Relaxed surfaces of ZrTi4N6 (C2/m)

Miller indices refer to the conventional cell with roughly a = 5.2 Å, b = 9.1 Å, c = 5.2 Å, beta = 110.4°. A slab's termination, or an adsorbate's site, needn't be the most stable one. Unless it was free, the lattice is the bulk crystal's, which may come from another functional.

A (131) slab (30 N, 20 Ti and 5 Zr atoms), relaxed in PBEsol:
55
Lattice="6.6904 0 0 -2.6605 8.0824 0 0 0 23.6616" pbc="T T F"
N 3.094 7.69 7.365
Zr 1.112 0.328 7.614
N 3.202 0.998 7.582
N 0.447 2.322 7.647
N 4.294 3.635 7.583
Ti 5.109 1.718 7.723
Ti 2.367 3.161 7.671
N 1.935 5.108 7.67
Ti 3.862 5.711 7.741
N -0.87 6.415 7.676
Ti 1.251 7.015 7.736
N 5.18 1.669 9.644
N 2.416 3.03 9.581
N 1.121 7.044 9.636
N 1.233 0.365 9.703
Ti 0.47 2.393 9.722
N 3.862 5.761 9.671
Ti -0.86 6.344 9.675
Ti 3.197 1.007 9.757
Zr 4.507 3.72 9.783
N -0.124 4.402 9.82
Ti 1.805 5.054 9.782
N 0.461 2.323 11.746
N -0.85 6.411 11.749
Ti 1.185 0.334 11.765
N 3.181 1.055 11.808
Ti 5.169 1.672 11.77
Zr 1.214 7.081 11.831
N 4.628 3.757 11.916
Ti -0.08 4.407 11.892
N 1.908 5.025 11.853
Ti 3.904 5.746 11.896
N 3.279 7.751 11.913
N 5.213 1.677 13.842
Ti 3.284 1.025 13.879
Zr 0.582 2.359 13.879
Ti 4.619 3.687 13.94
Ti 1.892 5.073 13.904
N 1.227 0.319 13.991
N -0.091 4.411 14.018
N 3.856 5.715 13.959
N 1.307 7.118 14.026
Ti 3.288 7.818 13.987
N 2.673 3.05 14.081
Ti 1.227 0.368 15.921
Ti -0.02 4.361 15.939
Ti 1.177 7.147 15.926
N 3.154 0.971 15.992
Ti 2.722 2.918 15.99
N 4.642 3.757 16.014
Zr 3.977 5.752 16.048
N 3.298 7.748 15.986
N 0.795 2.445 16.078
N 1.887 5.082 16.08
N -0.665 6.473 16.296

A (10-1) slab (30 N, 20 Ti and 5 Zr atoms), relaxed in PBEsol:
55
Lattice="5.9317 0 0 0 9.0763 0 0 0 23.5353" pbc="T T F"
N 4.447 0 7.377
Zr 2.927 4.538 7.419
N 1.449 0 7.507
N 1.541 2.85 7.538
N 1.541 6.226 7.538
N 4.381 2.854 7.568
N 4.381 6.222 7.568
Ti 3.004 1.455 7.717
Ti 5.894 1.538 7.674
Ti 5.894 7.538 7.674
Ti 3.004 7.622 7.717
N 2.947 4.538 9.476
N 5.922 1.613 9.612
N 5.904 4.538 9.606
N 5.922 7.464 9.612
Zr 1.454 0 9.689
N 2.933 1.6 9.654
Ti 1.455 3.107 9.66
Ti 4.435 3.052 9.656
Ti 1.455 5.969 9.66
Ti 4.435 6.024 9.656
N 2.933 7.476 9.654
N 4.42 0 11.714
N 1.444 0 11.821
Ti 2.932 1.544 11.768
Ti 5.898 1.455 11.768
N 1.442 2.936 11.76
N 4.422 2.936 11.775
Zr 5.898 4.538 11.768
N 1.442 6.14 11.76
N 4.422 6.14 11.775
Ti 2.932 7.532 11.768
Ti 5.898 7.621 11.768
Zr 4.41 0 13.846
N 2.931 1.6 13.881
N 5.874 1.613 13.923
Ti 1.428 3.052 13.879
Ti 4.409 3.107 13.876
N 5.892 4.538 13.929
Ti 1.428 6.024 13.879
Ti 4.409 5.969 13.876
N 2.931 7.476 13.881
N 5.874 7.464 13.923
N 2.917 4.538 14.06
Ti 2.86 1.455 15.818
Ti 2.86 7.622 15.818
Ti 5.902 1.538 15.861
Ti 5.902 7.538 15.861
N 4.415 0 16.029
N 1.482 2.854 15.967
N 4.323 2.85 15.997
N 1.482 6.222 15.967
N 4.323 6.226 15.997
Zr 2.937 4.538 16.117
N 1.417 0 16.158

A (021) slab (24 N, 16 Ti and 4 Zr atoms), relaxed in PBEsol:
44
Lattice="5.2056 0 0 -0.8154 6.6405 0 0 0 27.5596" pbc="T T F"
N 2.388 1.637 7.62
Ti 1.536 3.275 7.987
N 0.88 5.298 8.043
Ti 0.928 0.588 8.394
N -0.07 2.455 8.435
Zr 4.388 4.447 8.94
N 3.519 6.405 9.127
Ti 3.473 1.613 9.248
N 2.545 3.536 9.616
Ti 1.802 5.44 9.86
N 1.698 0.633 10.114
N -0.056 4.658 10.81
Ti 4.288 6.538 11.126
N 4.282 1.795 11.279
Ti 3.416 3.684 11.651
N 2.547 5.559 11.762
Zr 2.529 0.907 12.124
N 1.69 2.873 12.473
Ti 0.823 4.728 12.67
N 0.758 0 12.956
Ti -0.064 1.884 13.183
N 4.294 3.767 13.44
N 3.358 1.123 14.12
Ti 2.51 3.006 14.376
N 1.688 4.89 14.604
Ti 1.623 0.161 14.889
N 0.756 2.017 15.087
Zr -0.083 3.983 15.435
N 4.289 5.971 15.797
Ti 4.235 1.206 15.909
N 3.37 3.095 16.281
Ti 2.549 4.992 16.433
N 2.503 0.232 16.75
N 0.748 4.256 17.446
Ti -0.171 6.091 17.7
N -0.099 1.354 17.944
Ti 4.179 3.277 18.311
N 3.317 5.125 18.433
Zr 3.263 0.442 18.62
N 2.516 2.434 19.124
Ti 1.519 4.302 19.165
N 0.751 6.232 19.517
Ti 0.91 1.614 19.572
N 0.058 3.253 19.939

A (11-1) slab (36 N, 24 Ti and 6 Zr atoms), relaxed in PBEsol:
66
Lattice="6.6904 0 0 1.1682 8.8873 0 0 0 26.5566" pbc="T T F"
Zr 6.536 8.105 7.455
N 6.426 6.289 8.169
N 1.642 8.424 8.176
N 4.459 4.028 8.317
N 2.491 1.766 8.359
Ti 4.264 2.251 8.91
Ti 6.303 4.403 8.941
Ti 3.435 8.87 8.946
N 4.491 0.005 9.067
Ti 1.575 6.492 9.051
N 1.624 4.537 9.336
N 6.338 2.339 9.379
N 3.577 6.789 9.394
Ti 1.664 2.623 9.941
Ti 3.588 4.773 9.87
Ti 6.315 0.404 10.09
Ti 5.549 6.955 10.097
N 1.586 0.532 10.63
N 3.608 2.837 10.649
N 5.574 5.017 10.651
N 7.531 7.249 10.691
Zr 5.692 2.94 11.381
Zr 2.932 7.315 11.417
N 5.792 0.873 12.015
N 1.057 3.061 12.037
N 4.982 7.517 12.014
N 3.068 5.303 12.052
Ti 2.968 3.382 12.62
Ti 6.923 7.807 12.578
Ti 1.081 1.097 12.681
Ti 5.009 5.517 12.671
N 3.055 1.322 13.237
N 5.005 3.564 13.32
N 6.993 5.755 13.256
N 2.235 8.019 13.3
Ti 5.092 1.503 13.937
Ti 6.979 3.789 13.876
Ti 4.219 8.256 13.885
Ti 2.305 5.966 13.979
N 0.313 1.825 14.52
N 2.268 4.013 14.541
N 4.246 6.256 14.543
N 6.16 8.47 14.505
Zr 6.296 6.458 15.14
Zr 2.368 1.946 15.176
N 4.452 2.049 15.908
N 6.474 4.354 15.926
N 1.697 6.524 15.866
N 3.654 8.756 15.905
Ti 1.745 4.482 16.467
Ti 3.679 6.818 16.459
Ti 6.395 2.263 16.616
Ti 4.472 0.113 16.686
N 6.436 0.348 17.22
N 1.722 2.547 17.177
N 5.651 6.984 17.163
N 3.569 4.881 17.49
Ti 0.963 7.281 17.506
Ti 1.756 0.483 17.616
Ti 3.795 2.635 17.647
Ti 5.793 4.903 17.611
N 3.601 0.858 18.24
N 5.569 3.12 18.197
N 0.896 5.349 18.381
N 2.802 7.484 18.388
Zr 2.692 5.668 19.102

A (11-1) slab (18 N, 12 Ti and 3 Zr atoms), relaxed in PBEsol:
33
Lattice="5.2316 0 0 -1.7006 5.6827 0 0 0 26.5806" pbc="T T F"
N -0.932 4.519 7.616
Ti 1.514 0.366 8.448
Ti 0.402 3.351 8.363
N 1.965 2.271 8.599
N 1.257 4.971 8.894
Zr 3.074 4.018 9.273
N 0.555 0.166 10.103
N -0.363 3.021 10.094
Ti 1.313 1.978 10.838
Ti 0.532 4.794 10.895
N 3.08 0.944 11.336
N 2.254 3.773 11.308
Ti 3.941 2.746 12.01
Ti 3.024 5.564 11.99
N 0.381 1.691 12.601
N -0.48 4.544 12.621
Zr 2.197 0.693 13.29
N 3.173 2.525 13.96
N 2.313 5.377 13.979
Ti -0.331 1.504 14.591
Ti -1.248 4.322 14.571
N 1.314 0.442 15.244
N 0.439 3.295 15.273
Ti 2.162 2.274 15.685
Ti 1.381 5.09 15.743
N 3.839 1.22 16.478
N 3.057 4.048 16.486
Zr -0.38 3.05 17.307
N 1.436 2.097 17.687
N 0.728 4.797 17.982
Ti 2.88 1.02 18.133
Ti 2.292 3.717 18.218
N 3.626 2.55 18.965
